Relaxed surfaces of Sc10S24Hf4Cs (P2/m)

Miller indices refer to the conventional cell with roughly a = 6.3 Å, b = 11.0 Å, c = 14.6 Å, beta = 98.4°. A slab's termination, or an adsorbate's site, needn't be the most stable one. Unless it was free, the lattice is the bulk crystal's, which may come from another functional.

A (001) slab (2 Cs, 8 Hf, 48 S and 20 Sc atoms), relaxed in r2SCAN+rVV10:
78
Lattice="11.0358 0 0 0 12.6652 0 0 0 30.7491" pbc="T T F"
Cs 0 10.58 8.351
S 0 2.107 10.947
S 5.518 5.296 10.941
S 5.518 11.629 10.949
S 3.695 2.159 10.972
S 7.341 2.159 10.972
S 1.818 5.333 10.973
S 9.218 5.333 10.973
S 0 8.459 10.97
S 3.683 8.51 10.976
S 7.352 8.51 10.976
S 1.823 11.662 10.989
S 9.213 11.662 10.989
Hf 0 0.063 12.327
Sc 3.699 0.05 12.34
Sc 7.337 0.05 12.34
Sc 1.842 3.206 12.321
Hf 5.518 3.219 12.272
Sc 9.194 3.206 12.321
Hf 0 6.347 12.303
Sc 3.682 6.373 12.321
Sc 7.353 6.373 12.321
Hf 5.518 9.545 12.284
Sc 1.85 9.534 12.374
Sc 9.186 9.534 12.374
S 0 4.237 13.842
S 3.742 4.268 13.847
S 7.294 4.268 13.847
S 5.518 7.411 13.837
S 1.781 1.104 13.862
S 5.518 1.082 13.852
S 9.255 1.104 13.862
S 1.776 7.427 13.863
S 9.259 7.427 13.863
S 0 10.579 13.859
S 3.746 10.605 13.861
S 7.289 10.605 13.861
Sc 0 2.166 15.375
Sc 5.518 5.329 15.359
Sc 0 8.499 15.375
Sc 5.518 11.669 15.39
S 0 0.095 16.908
S 3.742 0.064 16.902
S 7.294 0.064 16.902
S 1.781 3.229 16.887
S 9.255 3.229 16.887
S 5.518 3.25 16.897
S 0 6.418 16.89
S 3.746 6.392 16.888
S 7.289 6.392 16.888
S 1.776 9.571 16.887
S 5.518 9.587 16.912
S 9.259 9.571 16.887
Sc 1.842 1.126 18.428
Sc 9.194 1.126 18.428
Hf 0 4.269 18.422
Sc 3.699 4.282 18.409
Sc 7.337 4.282 18.409
Sc 1.85 7.464 18.375
Sc 9.186 7.464 18.375
Sc 3.682 10.625 18.428
Sc 7.353 10.625 18.428
Hf 0 10.65 18.446
Hf 5.518 1.113 18.477
Hf 5.518 7.453 18.465
S 0 2.225 19.803
S 3.695 2.173 19.777
S 7.341 2.173 19.777
S 1.823 5.336 19.76
S 9.213 5.336 19.76
S 5.518 5.369 19.8
S 0 8.539 19.779
S 3.683 8.487 19.773
S 7.352 8.487 19.773
S 1.818 11.665 19.777
S 5.518 11.701 19.808
S 9.218 11.665 19.777
Cs 0 6.418 22.398

A (010) slab (1 Cs, 4 Hf, 24 S and 10 Sc atoms), relaxed in r2SCAN+rVV10 with the first 12 atoms held:
39
Lattice="6.3326 0 0 2.1662 14.3691 0 0 0 25.582" pbc="T T F"
S 4.226 1.523 11.794
Sc 2.117 3.05 11.842
Sc 6.382 11.319 11.842
S 4.273 12.846 11.794
S 6.327 4.406 11.855
S 2.172 9.963 11.855
Sc 5.297 3.021 13.689
S 3.166 4.39 13.721
S 5.332 9.98 13.721
Sc 3.202 11.348 13.689
S 1.068 1.508 13.759
S 7.431 12.861 13.759
S 6.359 4.168 8.034
S 2.14 10.201 8.034
S 4.101 1.546 8.229
S 4.398 12.823 8.229
Sc 2.116 3.03 8.422
Sc 6.383 11.339 8.422
Hf 5.293 3.091 9.945
Hf 3.205 11.278 9.945
Sc 3.166 0 10.027
S 1.053 1.506 10.049
S 3.208 4.478 10.022
S 5.29 9.891 10.022
S 7.446 12.863 10.049
Sc 0 0 15.536
S 4.223 1.5 15.523
S 6.412 4.474 15.531
Cs 4.249 7.185 15.485
S 2.087 9.895 15.531
S 4.276 12.869 15.523
Hf 2.153 3.057 15.635
Hf 6.346 11.312 15.635
Sc 5.296 3.022 17.129
Sc 3.203 11.347 17.129
S 0.938 1.552 17.329
S 7.561 12.817 17.329
S 3.255 4.257 17.47
S 5.244 10.112 17.47

A (100) slab (2 Cs, 8 Hf, 48 S and 20 Sc atoms), relaxed in r2SCAN+rVV10 with the first 33 atoms held:
78
Lattice="11.0358 0 0 0 14.5315 0 0 0 30.801" pbc="T T F"
S 3.747 0.248 13.002
S 7.289 0.248 13.002
S 0 0.251 12.972
S 5.518 8.721 13.194
S 1.82 8.775 13.169
S 9.216 8.775 13.169
Cs 0 5.85 13.823
Sc 5.518 13.115 13.823
S 1.82 2.924 14.477
S 9.216 2.924 14.477
S 5.518 2.979 14.452
S 3.747 11.451 14.644
S 7.289 11.451 14.644
S 0 11.449 14.674
Hf 0 1.443 15.301
Sc 3.698 1.444 15.315
Sc 7.337 1.444 15.315
Hf 5.518 9.726 15.448
Sc 1.852 9.811 15.479
Sc 9.184 9.811 15.479
S 1.781 14.294 16.123
S 5.518 14.32 16.112
S 9.255 14.294 16.123
S 0 8.273 16.349
S 3.685 8.287 16.292
S 7.35 8.287 16.292
Sc 0 12.643 16.954
S 0 2.482 17.559
S 3.685 2.468 17.616
S 7.35 2.468 17.616
S 1.781 10.993 17.785
S 5.518 10.967 17.796
S 9.255 10.993 17.785
S 5.518 1.429 7.841
S 1.841 3.202 7.818
S 9.195 3.202 7.818
Sc 3.449 2.012 9.113
Sc 7.587 2.012 9.113
Hf 0 2.324 9.078
S 5.518 0.414 9.721
S 1.681 0.471 9.913
S 9.354 0.471 9.913
Sc 0 13.374 10.946
S 3.685 3.304 11.2
S 7.351 3.304 11.2
S 0 3.402 11.247
S 1.723 11.605 11.239
S 9.313 11.605 11.239
S 5.518 11.877 11.609
Sc 1.854 1.87 12.197
Sc 9.182 1.87 12.197
Hf 5.518 1.969 12.242
Sc 3.703 10.371 12.441
Sc 7.333 10.371 12.441
Hf 0 10.338 12.554
Hf 5.518 0.881 18.29
Sc 1.869 0.807 18.359
Sc 9.167 0.807 18.359
Sc 3.679 9.323 18.649
Sc 7.357 9.323 18.649
Hf 0 9.355 18.737
S 0 13.909 19.16
S 1.843 7.844 19.489
S 5.518 7.797 19.508
S 9.193 7.844 19.489
S 3.805 14.165 19.555
S 7.231 14.165 19.555
Sc 5.518 12.189 19.919
Cs 0 5.153 20.6
S 0 10.587 20.864
S 3.768 10.71 20.85
S 7.267 10.71 20.85
Hf 5.518 8.889 21.691
Sc 1.779 8.953 21.774
Sc 9.257 8.953 21.774
S 0 7.717 22.824
S 3.7 8.014 22.95
S 7.336 8.014 22.95

A (13-2) slab (4 Cs, 16 Hf, 96 S and 40 Sc atoms), relaxed in r2SCAN+rVV10 with the first 53 atoms held:
156
Lattice="17.7961 0 0 -6.5881 18.8968 0 0 0 28.321" pbc="T T F"
S 17.208 0.382 12.149
S 4.999 9.838 12.142
S 1.283 3.518 12.211
S 3.148 6.613 12.243
S 6.873 12.967 12.211
S 8.735 16.058 12.252
Sc 3.736 4.151 12.666
Sc 9.34 13.599 12.666
S 4.324 1.688 13.088
S 6.189 4.783 13.121
S 9.945 11.14 13.079
S 11.807 14.231 13.12
S 8.06 7.919 13.183
S -4.115 17.36 13.189
Sc 6.786 2.302 13.616
Hf 8.676 5.445 13.597
Sc 10.522 8.615 13.597
Sc 12.421 11.763 13.586
Hf -3.456 14.876 13.585
Sc -1.639 18.039 13.619
S 9.148 3.061 14.123
S 11.003 6.153 14.107
S -3.027 12.498 14.131
S -1.155 15.602 14.107
S 0.709 18.789 14.142
S 16.12 3.115 14.162
Cs 14.502 6.226 14.159
S 0.205 6.298 14.211
S 12.884 9.337 14.155
S 2.06 9.391 14.194
S 3.911 12.56 14.176
S 5.775 15.747 14.211
S 7.647 18.851 14.187
Sc 16.583 0.688 14.731
Sc 0.686 3.837 14.721
Hf 2.532 7.006 14.72
Sc 4.422 10.15 14.701
Sc 6.258 13.31 14.699
Hf 8.075 16.472 14.733
S 3.148 4.533 15.135
S 8.735 13.989 15.128
S 1.263 1.311 15.238
S 5.019 7.669 15.197
S 6.884 10.764 15.229
S 10.609 17.118 15.197
Sc 7.472 8.301 15.652
Sc -4.72 17.75 15.652
S 8.06 5.839 16.075
S 9.925 8.933 16.107
S -4.115 15.291 16.065
S -2.254 18.382 16.107
S 6.209 2.614 16.175
S 11.796 12.07 16.169
S 4.189 12.374 7.515
S 14.747 3.955 7.578
S 0.66 10.165 7.606
S 4.377 16.678 7.747
S 12.592 0.951 7.983
S -1.672 7.364 8.078
Sc 14.744 1.885 8.743
Sc -1.247 5.026 8.715
Sc 4.848 14.575 8.701
Hf 0.432 8.042 8.807
Sc 2.561 10.906 8.752
Hf 6.333 17.638 8.815
S 1.227 5.729 9.128
S 5.335 11.785 9.201
S 8.862 18.255 9.2
S -0.495 2.382 9.299
S 3.347 8.648 9.275
S 7.097 15.198 9.265
S 6.477 6.891 9.731
S 2.581 0.523 9.799
S 11.987 16.418 9.803
Sc -6.524 18.854 9.822
Sc 5.728 9.21 9.867
S 8.183 9.95 9.867
S 4.297 3.769 10.228
S 9.897 13.204 10.229
Hf 4.747 1.348 10.749
Sc 6.643 4.523 10.703
Sc 8.653 7.637 10.735
Hf 10.416 10.832 10.748
Sc 12.268 14.039 10.696
Sc -3.602 17.102 10.74
Cs 10.722 2.052 10.859
S 7.155 2.054 10.983
S 12.775 11.517 11.018
S 3.951 14.656 11.025
S 9.089 5.184 11.141
S 11.01 8.416 11.114
S 2.101 11.566 11.103
S -3.116 14.649 11.132
S -1.215 17.873 11.094
S 14.255 2.161 11.228
S -1.714 5.233 11.199
S 0.153 8.456 11.192
S 5.774 17.898 11.168
Sc 0.677 5.981 11.621
Hf 16.592 2.879 11.681
Sc 2.52 9.097 11.7
Sc 6.303 15.456 11.674
Sc 8.16 18.616 11.709
Hf 4.343 12.353 11.753
Hf 12.393 9.563 16.546
Hf 6.844 0.119 16.589
Sc 8.682 3.279 16.619
Sc 10.491 6.407 16.64
Sc -3.529 12.827 16.562
Sc -1.649 15.932 16.624
S 9.171 0.851 17.081
S -1.134 13.445 17.072
S 0.735 16.652 17.065
S 0.248 4.037 17.24
S 11.053 3.979 17.164
S 2.156 7.245 17.204
S -3.105 10.32 17.164
S 7.718 16.71 17.204
S 16.242 0.958 17.336
S 12.855 7.257 17.273
S 4.068 10.368 17.337
S 5.823 13.475 17.251
Cs 0.529 10.42 17.38
Cs 4.183 16.663 17.531
Hf 0.834 1.636 17.577
Sc 2.641 4.762 17.588
Sc 4.587 7.828 17.629
Hf 6.448 11.063 17.564
Sc 8.203 14.265 17.558
Sc 10.16 17.405 17.61
S 6.936 8.692 18.099
S -5.278 18.128 18.098
S 8.669 11.937 18.436
S 3.036 2.463 18.518
Sc 5.565 3.016 18.504
S 4.836 5.47 18.535
Sc 11.11 12.704 18.459
S 10.367 15.009 18.58
S 6.146 0.59 19.041
S 7.95 3.651 19.071
S 9.721 6.69 19.078
S -4.28 13.24 19.064
S 11.501 10.124 19.151
S -2.202 16.155 19.155
Hf -1.429 13.845 19.446
Hf 10.503 4.263 19.517
Sc -3.545 10.962 19.509
Sc 0.272 16.863 19.524
Sc 8.686 1.118 19.556
Sc 11.973 7.317 19.617
S 0.705 14.489 20.138
S -1.467 11.566 20.431
S 2.316 17.769 20.389
S 12.49 5.227 20.539
S 10.622 2.163 20.616
S 12.671 9.504 20.812
